Relaxed point defects in B3N3H2C4 (R3m)

Each is one defect in a periodic cell, named by the atoms that it adds and removes. Nearby atoms may have rearranged, and its site needn't be the most stable one. Unless it was free, the lattice is the bulk crystal's, which may come from another functional.

One N vacancy (B36C48H24N35, charge +1), loosely relaxed in r2SCAN+rVV10:
143
Lattice="7.5196 4.3415 0 7.5196 -4.3415 0 3.7598 -0.7236 -16.5244" pbc="T T T"
N 10.032 -4.318 -16.502
N 12.538 -4.318 -16.495
B 8.779 -3.594 -16.508
B 11.285 -3.592 -16.514
B 13.79 -3.592 -16.506
N 6.272 -2.147 -16.484
N 8.778 -2.147 -16.483
N 11.284 -2.147 -16.502
N 13.791 -2.147 -16.499
N 16.297 -2.147 -16.498
B 5.017 -1.422 -16.509
B 7.525 -1.422 -16.501
B 10.032 -1.422 -16.509
B 12.538 -1.422 -16.515
B 15.045 -1.422 -16.511
B 17.551 -1.422 -16.515
N 7.525 0.024 -16.48
N 10.031 0.024 -16.495
N 12.538 0.024 -16.502
N 15.044 0.024 -16.492
B 8.779 0.75 -16.506
B 11.285 0.749 -16.515
B 13.791 0.748 -16.508
N 11.284 2.195 -16.502
B 10.02 -4.344 -13.28
N 8.747 -3.604 -13.284
N 11.272 -3.619 -13.277
B 6.26 -2.178 -13.282
B 8.77 -2.182 -13.285
B 11.265 -2.177 -13.278
B 13.787 -2.182 -13.282
N 12.526 -1.454 -13.281
N 15.042 -1.464 -13.285
N 5.042 -1.445 -13.28
N 9.986 -1.443 -13.281
B 5 0 -13.281
B 7.515 -0.008 -13.287
B 10.035 0.001 -13.279
B 12.537 -0.006 -13.277
B 15.035 -0.023 -13.284
N 6.271 0.689 -13.284
N 8.761 0.683 -13.284
N 11.286 0.718 -13.279
N 13.806 0.743 -13.285
B 8.772 2.154 -13.28
B 11.284 2.161 -13.278
N 10.029 2.891 -13.279
H 7.519 -2.889 -10.645
H 10.026 -2.897 -10.644
H 12.532 -2.897 -10.643
H 3.759 -0.726 -10.644
H 6.272 -0.729 -10.645
H 8.766 -0.729 -10.644
H 11.279 -0.726 -10.644
H 13.785 -0.726 -10.644
H 16.292 -0.726 -10.644
H 7.519 1.445 -10.643
H 10.025 1.445 -10.644
H 12.531 1.444 -10.644
C 7.519 -2.895 -9.533
C 10.026 -2.897 -9.534
C 12.533 -2.897 -9.534
C 3.76 -0.727 -9.534
C 6.268 -0.727 -9.533
C 8.771 -0.727 -9.532
C 11.278 -0.727 -9.534
C 13.786 -0.725 -9.534
C 16.292 -0.725 -9.534
C 7.519 1.445 -9.533
C 10.025 1.444 -9.534
C 12.532 1.444 -9.534
C 8.772 -3.618 -9.048
C 11.28 -3.62 -9.048
C 5.014 -1.449 -9.048
C 7.519 -1.449 -9.044
C 10.025 -1.449 -9.048
C 12.532 -1.448 -9.049
C 15.039 -1.448 -9.048
C 6.267 0.721 -9.048
C 8.772 0.722 -9.048
C 11.278 0.722 -9.048
C 13.786 0.723 -9.048
C 10.026 2.893 -9.048
C 8.773 -3.619 -7.491
C 5.012 -1.448 -7.491
C 7.52 -1.447 -7.487
C 10.027 -1.448 -7.491
C 12.533 -1.448 -7.492
C 3.76 0.723 -7.492
C 6.266 0.724 -7.491
C 8.773 0.724 -7.491
C 11.279 0.723 -7.492
C 13.785 0.722 -7.491
C 7.52 2.894 -7.492
C 10.026 2.894 -7.492
C 6.266 -2.171 -7.004
C 8.774 -2.171 -7.004
C 11.28 -2.171 -7.004
C 2.508 0 -7.004
C 5.013 0 -7.004
C 7.519 0.002 -7.004
C 10.026 0.001 -7.004
C 12.532 0 -7.004
C 15.039 0.001 -7.004
C 6.267 2.172 -7.003
C 8.773 2.172 -7.004
C 11.278 2.171 -7.004
H 6.264 -2.172 -5.898
H 8.775 -2.172 -5.898
H 11.28 -2.171 -5.898
H 2.507 0 -5.898
H 5.013 0 -5.898
H 7.52 0.002 -5.898
H 10.027 0 -5.898
H 12.532 0 -5.898
H 15.039 0 -5.898
H 6.266 2.172 -5.897
H 8.773 2.172 -5.898
H 11.279 2.171 -5.898
B 8.77 -3.63 -3.248
N 7.517 -2.905 -3.244
N 10.023 -2.905 -3.243
B 5.009 -1.46 -3.248
B 7.517 -1.459 -3.249
B 10.025 -1.46 -3.249
B 12.53 -1.46 -3.249
N 3.757 -0.733 -3.24
N 6.264 -0.736 -3.243
N 8.771 -0.735 -3.244
N 11.278 -0.733 -3.243
N 13.783 -0.735 -3.244
B 3.757 0.712 -3.247
B 6.264 0.71 -3.248
B 8.77 0.711 -3.249
B 11.277 0.712 -3.248
B 13.783 0.711 -3.249
N 5.011 1.436 -3.243
N 7.517 1.436 -3.244
N 10.023 1.437 -3.243
N 12.531 1.436 -3.243
B 7.517 2.882 -3.249
B 10.023 2.882 -3.247
N 8.77 3.607 -3.243

One N vacancy (B36C48H24N35, charge -3), loosely relaxed in r2SCAN+rVV10:
143
Lattice="7.5196 4.3415 0 7.5196 -4.3415 0 3.7598 -0.7236 -16.5244" pbc="T T T"
B 12.859 -4.036 -16.487
B 10.337 -3.899 -16.514
N 15.364 -2.604 -16.509
B 16.617 -1.85 -16.512
N 16.624 -0.384 -16.491
B 10.337 0.26 -16.52
N 10.335 1.743 -16.522
B 14.09 -1.89 -16.422
N 14.092 -0.434 -16.428
B 12.807 0.27 -16.441
N 12.859 -2.62 -16.316
N 11.569 -0.46 -16.332
B 11.61 -1.917 -15.806
B 11.406 -2.034 -14.008
N 10.147 -1.288 -13.476
N 12.681 -1.291 -13.458
N 11.417 -3.488 -13.445
B 10.184 -4.187 -13.323
N 8.914 -3.465 -13.299
B 8.927 -2.006 -13.347
B 13.904 -2.007 -13.316
B 10.158 0.126 -13.331
B 12.676 0.126 -13.325
B 5.129 0.157 -13.309
N 6.402 0.876 -13.265
N 11.417 0.869 -13.278
B 6.405 -2.022 -13.206
N 5.15 -1.3 -13.184
N 7.655 -1.295 -13.205
N 15.178 -1.294 -13.197
B 7.647 0.153 -13.236
B 15.189 0.154 -13.25
N 8.907 0.874 -13.194
N 13.928 0.873 -13.203
B 8.91 2.32 -13.198
B 11.417 2.307 -13.227
N 10.165 3.04 -13.186
H 7.619 -2.845 -10.644
H 10.129 -2.844 -10.646
H 12.627 -2.844 -10.646
H 3.858 -0.673 -10.644
H 6.364 -0.675 -10.644
H 8.873 -0.678 -10.645
H 11.377 -0.681 -10.647
H 13.882 -0.677 -10.645
H 16.392 -0.675 -10.643
H 7.616 1.495 -10.643
H 10.124 1.493 -10.644
H 12.632 1.493 -10.644
C 7.618 -2.846 -9.54
C 10.125 -2.848 -9.542
C 12.632 -2.847 -9.541
C 3.858 -0.675 -9.54
C 6.365 -0.677 -9.54
C 8.873 -0.677 -9.54
C 11.377 -0.676 -9.542
C 13.884 -0.677 -9.54
C 16.393 -0.676 -9.54
C 7.617 1.495 -9.539
C 10.125 1.493 -9.54
C 12.633 1.495 -9.54
C 8.871 -3.569 -9.048
C 11.379 -3.568 -9.048
C 5.111 -1.398 -9.048
C 7.619 -1.398 -9.047
C 10.126 -1.4 -9.048
C 12.63 -1.398 -9.049
C 15.139 -1.397 -9.048
C 6.365 0.771 -9.048
C 8.871 0.772 -9.049
C 11.379 0.772 -9.049
C 13.885 0.771 -9.048
C 10.126 2.942 -9.049
C 8.873 -3.569 -7.493
C 5.113 -1.398 -7.494
C 7.619 -1.398 -7.493
C 10.126 -1.397 -7.494
C 12.633 -1.398 -7.494
C 3.86 0.773 -7.493
C 6.366 0.773 -7.493
C 8.873 0.772 -7.494
C 11.38 0.773 -7.494
C 13.886 0.774 -7.494
C 7.619 2.944 -7.494
C 10.126 2.944 -7.494
C 6.366 -2.12 -6.999
C 8.873 -2.12 -7.001
C 11.38 -2.12 -7.002
C 5.113 0.05 -7
C 2.607 0.051 -7.001
C 7.619 0.051 -7.001
C 10.127 0.051 -7.002
C 12.633 0.051 -7.002
C 15.139 0.051 -7.003
C 6.367 2.221 -7.001
C 8.873 2.221 -7.003
C 11.379 2.221 -7.002
H 6.362 -2.118 -5.894
H 8.871 -2.121 -5.897
H 11.379 -2.123 -5.898
H 2.607 0.048 -5.897
H 5.113 0.045 -5.895
H 7.617 0.048 -5.896
H 10.126 0.05 -5.898
H 12.632 0.051 -5.898
H 15.137 0.05 -5.899
H 6.366 2.219 -5.897
H 8.873 2.22 -5.899
H 11.382 2.222 -5.898
B 9.224 -3.495 -3.262
N 10.485 -2.776 -3.312
B 10.491 -1.33 -3.302
B 12.997 -1.343 -3.281
N 1.714 -0.602 -3.312
N 9.24 -0.604 -3.303
N 11.745 -0.607 -3.319
N 14.249 -0.609 -3.321
B 9.247 0.844 -3.268
N 7.987 1.564 -3.314
B 7.984 3.009 -3.309
B 6.709 -3.495 -3.18
N 7.979 -2.773 -3.21
B 2.989 -1.315 -3.189
B 7.967 -1.314 -3.163
B 4.218 0.819 -3.187
B 6.735 0.817 -3.182
B 11.764 0.85 -3.192
N 5.477 1.561 -3.235
N 10.491 1.568 -3.237
N 5.477 -2.795 -3.054
N 4.212 -0.598 -3.05
N 6.747 -0.597 -3.039
B 5.489 -1.337 -2.501
B 5.301 -1.197 -0.699
N 4.054 -1.897 -0.188
N 5.344 0.263 -0.186
B 2.822 -1.168 -0.089
N 2.82 0.288 -0.082
B 4.105 0.993 -0.074
N 7.81 -4.002 -0.018
B 11.575 1.028 -0.022
N 9.066 2.462 -0.006
B 7.814 3.216 -0.005

One N vacancy (B36C48H24N35, charge -2, atomic moments summing to 0.6 μB), loosely relaxed in r2SCAN+rVV10:
143
Lattice="7.5196 4.3415 0 7.5196 -4.3415 0 3.7598 -0.7236 -16.5244" pbc="T T T"
B 12.848 -4.023 -16.489
B 10.33 -3.9 -16.511
N 15.359 -2.589 -16.519
B 16.613 -1.836 -16.516
N 16.614 -0.366 -16.491
B 10.327 0.273 -16.519
N 10.327 1.751 -16.518
N 12.816 1.751 -16.516
B 11.563 2.504 -16.52
N 12.845 -2.6 -16.353
B 14.087 -1.874 -16.448
N 14.084 -0.423 -16.449
B 12.807 0.286 -16.445
N 11.561 -0.454 -16.337
B 11.595 -1.91 -15.914
B 11.369 -2.051 -13.932
N 11.387 -3.504 -13.476
N 10.113 -1.3 -13.517
N 12.649 -1.306 -13.512
B 10.147 -4.204 -13.352
B 8.889 -2.025 -13.383
B 13.877 -2.025 -13.358
B 10.127 0.119 -13.371
B 12.643 0.117 -13.364
N 8.883 -3.48 -13.335
N 7.625 -1.31 -13.255
B 5.104 0.139 -13.342
B 7.616 0.137 -13.277
B 15.154 0.138 -13.281
N 6.371 0.862 -13.312
N 8.875 0.859 -13.252
N 11.387 0.854 -13.324
B 11.385 2.294 -13.263
B 6.373 -2.037 -13.243
N 5.118 -1.315 -13.233
N 15.146 -1.31 -13.246
N 13.896 0.858 -13.249
B 8.878 2.304 -13.238
N 10.134 3.027 -13.233
H 7.623 -2.843 -10.645
H 10.132 -2.843 -10.647
H 12.633 -2.843 -10.647
H 3.862 -0.672 -10.645
H 6.368 -0.673 -10.645
H 8.876 -0.675 -10.646
H 11.381 -0.678 -10.648
H 13.888 -0.674 -10.646
H 16.396 -0.673 -10.645
H 7.62 1.497 -10.645
H 10.128 1.495 -10.645
H 12.636 1.496 -10.645
C 7.622 -2.844 -9.54
C 10.129 -2.846 -9.542
C 12.636 -2.845 -9.541
C 3.862 -0.673 -9.54
C 6.369 -0.675 -9.54
C 8.877 -0.675 -9.54
C 11.381 -0.674 -9.542
C 13.888 -0.675 -9.54
C 16.396 -0.674 -9.54
C 7.621 1.497 -9.54
C 10.129 1.496 -9.54
C 12.636 1.497 -9.54
C 10.13 -1.398 -9.05
C 12.634 -1.397 -9.05
C 11.383 0.774 -9.05
C 8.875 -3.567 -9.05
C 11.383 -3.567 -9.05
C 5.115 -1.396 -9.049
C 7.623 -1.396 -9.049
C 15.143 -1.396 -9.05
C 6.369 0.773 -9.049
C 8.875 0.774 -9.05
C 13.889 0.773 -9.049
C 10.13 2.944 -9.05
C 8.877 -3.567 -7.495
C 5.117 -1.396 -7.494
C 7.623 -1.396 -7.493
C 10.13 -1.395 -7.495
C 12.637 -1.396 -7.495
C 3.864 0.775 -7.495
C 6.369 0.775 -7.494
C 8.877 0.775 -7.495
C 11.383 0.775 -7.495
C 13.889 0.776 -7.494
C 7.623 2.946 -7.495
C 10.13 2.946 -7.495
C 6.37 -2.118 -7.001
C 8.877 -2.118 -7.004
C 11.383 -2.118 -7.005
C 2.611 0.053 -7.004
C 5.117 0.052 -7.002
C 7.623 0.053 -7.003
C 10.131 0.053 -7.004
C 12.637 0.052 -7.004
C 15.143 0.053 -7.005
C 6.37 2.223 -7.003
C 8.877 2.223 -7.004
C 11.383 2.223 -7.004
H 6.367 -2.117 -5.895
H 8.876 -2.119 -5.898
H 11.383 -2.12 -5.9
H 5.117 0.048 -5.897
H 2.611 0.051 -5.899
H 7.623 0.051 -5.897
H 10.13 0.052 -5.899
H 12.636 0.053 -5.899
H 15.142 0.052 -5.9
H 6.37 2.222 -5.898
H 8.877 2.222 -5.9
H 11.385 2.223 -5.898
N 10.514 -2.78 -3.259
B 10.518 -1.333 -3.264
N 1.744 -0.606 -3.26
N 9.267 -0.607 -3.25
N 11.773 -0.611 -3.273
N 14.276 -0.612 -3.273
N 8.015 1.562 -3.254
B 8.011 3.007 -3.267
B 6.743 -3.501 -3.152
B 9.255 -3.5 -3.225
N 8.008 -2.777 -3.169
B 13.024 -1.345 -3.243
B 9.273 0.841 -3.228
B 11.787 0.844 -3.162
N 5.504 1.557 -3.185
N 10.519 1.565 -3.192
B 3.013 -1.322 -3.148
B 8.002 -1.321 -3.124
B 4.248 0.82 -3.145
B 6.763 0.82 -3.138
N 5.504 -2.799 -3.026
N 4.241 -0.603 -2.995
N 6.777 -0.599 -2.992
B 5.521 -1.345 -2.563
B 5.295 -1.184 -0.606
N 5.333 0.27 -0.173
N 4.05 -1.876 -0.15
B 2.81 -1.151 -0.059
N 2.811 0.301 -0.058
B 4.088 1.01 -0.065
N 7.802 -3.986 -0.016
B 11.568 1.042 -0.018

One interstitial C atom (B36C49H24N36, charge +2), loosely relaxed in r2SCAN+rVV10:
145
Lattice="7.5196 4.3415 0 7.5196 -4.3415 0 3.7598 -0.7236 -16.5244" pbc="T T T"
N 12.357 -4.349 -16.458
B 11.105 -3.623 -16.458
B 13.612 -3.623 -16.457
N 8.598 -2.178 -16.458
N 11.104 -2.178 -16.456
N 13.611 -2.178 -16.455
N 16.118 -2.178 -16.462
B 7.345 -1.452 -16.457
B 9.851 -1.452 -16.458
B 12.358 -1.453 -16.455
B 14.865 -1.454 -16.463
B 17.369 -1.454 -16.463
N 7.344 -0.007 -16.46
N 9.851 -0.007 -16.464
N 12.358 -0.007 -16.456
N 14.865 -0.007 -16.459
N 17.371 -0.008 -16.469
B 8.597 0.719 -16.467
B 11.104 0.717 -16.462
B 13.611 0.717 -16.456
B 16.117 0.718 -16.459
N 11.104 2.164 -16.475
N 13.611 2.163 -16.456
B 12.359 2.889 -16.46
B 9.978 -4.369 -13.236
N 8.726 -3.643 -13.217
N 11.232 -3.644 -13.218
B 6.219 -2.197 -13.228
B 8.726 -2.198 -13.234
B 11.231 -2.199 -13.232
B 13.737 -2.198 -13.225
N 4.965 -1.473 -13.212
N 7.473 -1.473 -13.213
N 9.979 -1.472 -13.218
N 12.484 -1.472 -13.202
N 14.991 -1.473 -13.203
B 4.965 -0.028 -13.231
B 7.471 -0.028 -13.23
B 9.977 -0.027 -13.232
B 12.485 -0.026 -13.224
B 14.993 -0.027 -13.229
N 6.218 0.698 -13.206
N 8.724 0.699 -13.213
N 11.231 0.698 -13.206
N 13.739 0.698 -13.203
B 8.725 2.144 -13.231
B 11.231 2.144 -13.23
N 9.978 2.868 -13.217
H 12.634 -2.916 -10.757
H 11.342 -0.669 -10.755
H 13.949 -0.66 -10.769
H 10.145 -2.86 -10.721
H 7.671 -2.837 -10.715
H 3.883 -0.694 -10.714
H 6.394 -0.694 -10.711
H 8.889 -0.678 -10.713
H 16.443 -0.671 -10.714
H 7.681 1.467 -10.731
H 10.143 1.494 -10.709
H 12.656 1.524 -10.73
C 12.652 -2.872 -9.655
C 11.388 -0.68 -9.652
C 13.919 -0.678 -9.667
C 10.152 -2.855 -9.617
C 7.66 -2.843 -9.611
C 3.885 -0.687 -9.61
C 6.394 -0.691 -9.607
C 8.897 -0.682 -9.609
C 16.434 -0.676 -9.609
C 7.658 1.483 -9.628
C 10.146 1.493 -9.604
C 12.661 1.499 -9.627
C 12.655 -1.41 -9.252
C 15.166 -1.408 -9.182
C 6.396 0.772 -9.178
C 11.414 0.764 -9.172
C 13.913 0.769 -9.179
C 8.903 -3.574 -9.115
C 11.403 -3.582 -9.127
C 5.139 -1.401 -9.112
C 7.648 -1.401 -9.107
C 10.148 -1.407 -9.128
C 8.903 0.762 -9.11
C 10.156 2.935 -9.106
C 8.904 -3.574 -7.566
C 5.144 -1.396 -7.558
C 7.651 -1.403 -7.556
C 10.157 -1.405 -7.577
C 12.661 -1.404 -7.594
C 3.89 0.767 -7.576
C 8.909 0.763 -7.557
C 10.156 2.936 -7.555
C 6.398 0.778 -7.522
C 11.417 0.764 -7.519
C 13.92 0.773 -7.541
C 7.654 2.939 -7.539
C 12.675 0.051 -7.332
C 6.406 2.223 -7.339
C 6.392 -2.114 -7.06
C 8.906 -2.127 -7.066
C 11.402 -2.131 -7.09
C 2.637 0.046 -7.066
C 7.661 0.047 -7.054
C 10.157 0.028 -7.059
C 15.172 0.047 -7.067
C 5.132 0.054 -7.06
C 8.908 2.205 -7.058
C 11.417 2.225 -7.054
H 6.401 -2.119 -5.955
H 8.917 -2.125 -5.96
H 11.417 -2.121 -5.99
H 5.122 0.049 -5.955
H 10.147 0.019 -5.954
H 2.644 0.054 -5.961
H 15.183 0.055 -5.962
H 8.911 2.213 -5.953
H 7.664 0.035 -5.949
H 11.409 2.234 -5.95
H 12.823 -0.224 -5.361
H 6.233 2.51 -5.336
C 13.099 -1.13 -4.779
B 12.268 -1.607 -3.524
N 13.652 -0.807 -3.401
N 9.835 -3.009 -3.153
N 11.06 -0.833 -3.197
B 13.61 0.665 -3.172
N 4.814 1.301 -3.196
N 7.329 1.339 -3.171
N 12.344 1.325 -3.172
B 7.387 2.765 -3.171
B 8.595 -3.725 -3.116
N 7.339 -2.996 -3.112
B 4.823 -1.565 -3.115
B 9.828 -1.557 -3.13
B 7.33 -1.547 -3.091
N 3.574 -0.848 -3.108
N 6.074 -0.84 -3.119
N 8.576 -0.831 -3.108
B 3.57 0.598 -3.13
B 6.062 0.605 -3.146
B 8.583 0.608 -3.115
B 11.076 0.595 -3.147
N 9.834 1.334 -3.12
B 9.85 2.773 -3.094
N 8.599 3.507 -3.118

One interstitial C atom (B36C49H24N36, charge -2), loosely relaxed in r2SCAN+rVV10:
145
Lattice="7.5196 4.3415 0 7.5196 -4.3415 0 3.7598 -0.7236 -16.5244" pbc="T T T"
N 10.039 -4.313 -16.497
B 8.783 -3.591 -16.46
N 6.282 -2.139 -16.494
N 8.787 -2.145 -16.497
N 16.311 -2.145 -16.497
B 5.03 -1.41 -16.455
B 7.537 -1.417 -16.485
B 17.562 -1.417 -16.485
N 7.539 0.029 -16.496
B 8.796 0.75 -16.459
N 11.297 2.203 -16.493
N 12.548 -4.309 -16.422
B 11.292 -3.573 -16.389
B 13.806 -3.573 -16.389
B 10.054 -1.426 -16.392
B 15.044 -1.427 -16.392
N 10.046 0.027 -16.43
N 15.052 0.027 -16.431
B 11.311 0.749 -16.388
B 13.788 0.748 -16.388
N 11.284 -2.148 -16.306
N 13.813 -2.148 -16.307
N 12.549 0.041 -16.301
B 12.549 -1.419 -15.891
N 12.547 -1.431 -14.149
B 10.054 -4.332 -13.3
N 8.797 -3.605 -13.282
N 11.293 -3.628 -13.305
B 6.285 -2.182 -13.3
B 8.799 -2.154 -13.298
N 5.027 -1.453 -13.289
N 7.533 -1.441 -13.296
N 10.026 -1.429 -13.299
N 15.067 -1.431 -13.296
B 5.025 -0.003 -13.298
B 7.515 0.011 -13.302
B 10.03 0.012 -13.292
B 15.064 0.009 -13.289
N 6.275 0.713 -13.305
N 8.775 0.734 -13.284
N 11.275 0.734 -13.301
N 13.821 0.734 -13.298
B 8.774 2.186 -13.298
B 11.289 2.159 -13.302
N 10.04 2.9 -13.296
B 11.347 -2.132 -13.227
B 13.743 -2.131 -13.23
B 12.548 -0.06 -13.234
C 12.546 -1.44 -12.495
H 7.512 -2.899 -10.678
H 10.028 -2.892 -10.679
H 12.528 -2.883 -10.675
H 3.755 -0.72 -10.679
H 6.261 -0.721 -10.679
H 8.771 -0.726 -10.68
H 11.285 -0.73 -10.676
H 13.772 -0.73 -10.675
H 16.283 -0.726 -10.679
H 10.023 1.444 -10.679
H 12.529 1.439 -10.678
H 7.508 1.45 -10.68
C 7.515 -2.897 -9.574
C 10.023 -2.895 -9.576
C 12.528 -2.896 -9.572
C 3.755 -0.725 -9.576
C 6.262 -0.725 -9.575
C 8.768 -0.725 -9.577
C 11.273 -0.725 -9.572
C 13.783 -0.725 -9.571
C 16.287 -0.725 -9.575
C 7.513 1.446 -9.576
C 10.021 1.446 -9.575
C 12.528 1.445 -9.574
C 8.77 -3.618 -9.085
C 11.275 -3.619 -9.083
C 5.008 -1.447 -9.085
C 7.516 -1.448 -9.084
C 10.021 -1.447 -9.083
C 12.528 -1.447 -9.081
C 15.035 -1.448 -9.082
C 6.261 0.723 -9.082
C 8.767 0.724 -9.085
C 11.274 0.723 -9.083
C 13.781 0.723 -9.083
C 10.021 2.894 -9.085
C 8.767 -3.617 -7.529
C 5.008 -1.449 -7.529
C 7.514 -1.446 -7.528
C 10.023 -1.446 -7.528
C 12.528 -1.448 -7.527
C 3.755 0.725 -7.527
C 6.261 0.725 -7.527
C 8.769 0.724 -7.529
C 11.276 0.723 -7.528
C 13.781 0.724 -7.527
C 7.515 2.896 -7.527
C 10.021 2.895 -7.529
C 6.262 -2.169 -7.038
C 8.769 -2.168 -7.04
C 11.275 -2.169 -7.036
C 2.501 0.002 -7.04
C 5.008 0 -7.039
C 7.515 0.003 -7.04
C 10.022 0.002 -7.039
C 12.529 0 -7.036
C 15.034 0.002 -7.037
C 6.262 2.173 -7.036
C 8.768 2.172 -7.038
C 11.274 2.171 -7.039
H 6.262 -2.167 -5.93
H 8.768 -2.169 -5.932
H 11.274 -2.169 -5.928
H 2.5 0.001 -5.932
H 5.008 -0.001 -5.931
H 7.517 0.001 -5.932
H 10.021 0.002 -5.931
H 12.527 0.001 -5.928
H 15.036 0.003 -5.929
H 6.261 2.172 -5.928
H 8.77 2.171 -5.931
H 11.274 2.172 -5.931
B 8.764 -3.659 -3.154
N 7.511 -2.934 -3.168
N 10.017 -2.935 -3.167
B 5.003 -1.489 -3.156
B 12.523 -1.49 -3.155
N 3.75 -0.763 -3.175
N 6.258 -0.765 -3.168
N 8.765 -0.765 -3.163
N 11.271 -0.763 -3.166
N 13.777 -0.764 -3.174
B 3.75 0.683 -3.156
B 6.259 0.68 -3.153
B 11.27 0.682 -3.152
B 13.777 0.681 -3.156
N 5.005 1.406 -3.173
N 7.511 1.406 -3.166
N 10.017 1.407 -3.166
N 12.524 1.407 -3.173
B 7.511 2.851 -3.155
B 10.017 2.852 -3.155
N 8.764 3.578 -3.173
B 7.512 -1.488 -3.145
B 10.017 -1.489 -3.144
B 8.764 0.68 -3.143

One interstitial C atom (B36C49H24N36, charge -4), loosely relaxed in r2SCAN+rVV10:
145
Lattice="7.5196 4.3415 0 7.5196 -4.3415 0 3.7598 -0.7236 -16.5244" pbc="T T T"
B 15.02 -1.259 -16.511
B 13.94 0.616 -16.516
B 16.1 0.616 -16.515
C 15.02 -0.005 -15.443
B 15.039 0.026 -13.859
N 8.791 -3.573 -13.276
N 13.773 0.767 -13.262
B 10.008 -4.29 -13.219
B 6.261 -2.161 -13.218
B 8.783 -2.16 -13.223
B 11.293 -2.132 -13.166
B 13.809 -2.129 -13.201
N 7.522 -1.417 -13.194
N 12.537 -1.407 -13.171
N 15.039 -1.43 -13.237
B 7.52 0.021 -13.165
B 12.553 0.053 -13.205
B 8.75 2.214 -13.205
B 11.269 2.21 -13.167
N 10.024 2.932 -13.182
N 11.287 -3.579 -13.116
N 5.008 -1.41 -13.116
N 10.037 -1.408 -13.118
B 5.015 0.034 -13.138
B 10.025 0.035 -13.14
N 6.269 0.752 -13.107
N 8.772 0.754 -13.111
N 11.273 0.763 -13.113
H 7.518 -2.899 -10.626
H 10.022 -2.893 -10.624
H 12.533 -2.889 -10.622
H 3.758 -0.719 -10.623
H 6.266 -0.72 -10.623
H 8.772 -0.721 -10.622
H 11.281 -0.721 -10.622
H 13.792 -0.716 -10.625
H 16.284 -0.716 -10.626
H 12.537 1.448 -10.623
H 7.518 1.456 -10.622
H 10.024 1.452 -10.622
C 7.519 -2.892 -9.522
C 10.025 -2.891 -9.52
C 12.532 -2.891 -9.519
C 3.759 -0.721 -9.519
C 6.266 -0.72 -9.519
C 8.772 -0.721 -9.519
C 11.279 -0.721 -9.518
C 13.786 -0.72 -9.521
C 16.291 -0.72 -9.521
C 7.519 1.451 -9.519
C 10.026 1.451 -9.519
C 12.533 1.45 -9.519
C 8.772 -3.614 -9.026
C 11.279 -3.613 -9.026
C 5.013 -1.443 -9.026
C 7.519 -1.444 -9.027
C 10.026 -1.443 -9.026
C 12.533 -1.442 -9.025
C 15.039 -1.442 -9.025
C 6.266 0.728 -9.026
C 8.772 0.728 -9.026
C 11.279 0.728 -9.026
C 13.786 0.728 -9.025
C 10.025 2.899 -9.026
C 8.772 -3.613 -7.472
C 5.012 -1.443 -7.471
C 7.519 -1.442 -7.472
C 10.026 -1.441 -7.471
C 12.532 -1.441 -7.471
C 3.759 0.729 -7.472
C 6.266 0.728 -7.471
C 8.773 0.728 -7.471
C 11.279 0.729 -7.472
C 13.785 0.729 -7.471
C 7.519 2.899 -7.471
C 10.026 2.899 -7.472
C 6.266 -2.164 -6.978
C 8.773 -2.164 -6.979
C 11.279 -2.164 -6.978
C 2.506 0.006 -6.979
C 5.012 0.006 -6.979
C 7.52 0.006 -6.978
C 10.027 0.007 -6.976
C 12.532 0.007 -6.976
C 15.039 0.006 -6.979
C 6.266 2.177 -6.978
C 8.773 2.177 -6.977
C 11.279 2.176 -6.976
H 6.264 -2.165 -5.874
H 8.773 -2.164 -5.875
H 11.279 -2.163 -5.874
H 2.506 0.005 -5.875
H 5.012 0.005 -5.876
H 7.521 0.006 -5.875
H 10.032 0.01 -5.871
H 12.526 0.01 -5.872
H 15.038 0.006 -5.875
H 6.265 2.177 -5.875
H 8.776 2.175 -5.874
H 11.279 2.17 -5.872
B 8.741 -3.689 -3.317
N 7.492 -2.959 -3.348
N 9.996 -2.971 -3.337
B 7.5 -1.512 -3.292
N 3.728 -0.799 -3.264
N 6.242 -0.793 -3.349
N 8.748 -0.79 -3.273
N 13.752 -0.792 -3.271
B 3.728 0.641 -3.281
B 6.236 0.652 -3.318
N 4.981 1.371 -3.337
N 7.485 1.379 -3.346
B 7.479 2.827 -3.291
N 8.737 3.55 -3.346
B 4.988 -1.539 -3.224
B 10.017 -1.512 -3.215
B 12.482 -1.513 -3.214
B 8.761 0.668 -3.225
B 13.739 0.666 -3.228
N 9.985 1.383 -3.159
N 12.517 1.385 -3.164
B 9.988 2.8 -3.219
N 11.25 -0.811 -3.143
B 11.253 0.655 -2.594
N 11.26 0.699 -1.063
N 8.752 -3.63 -0.079
B 7.466 -2.925 -0.073
B 10.005 -2.87 -0.069
N 4.977 -1.456 -0.105
N 7.481 -1.47 -0.069
N 9.992 -1.444 -0.064
N 12.527 -1.442 -0.069
B 6.216 -0.752 -0.081
B 3.742 -0.723 -0.085
B 8.743 -0.74 -0.056
N 3.742 0.736 -0.078
N 6.25 0.713 -0.077
N 8.763 0.694 -0.072
N 13.758 0.696 -0.084
B 7.536 1.418 -0.068
B 4.999 1.473 -0.071
N 7.52 2.873 -0.07
N 10.027 2.886 -0.1
B 6.257 3.602 -0.063
B 8.787 3.589 -0.08
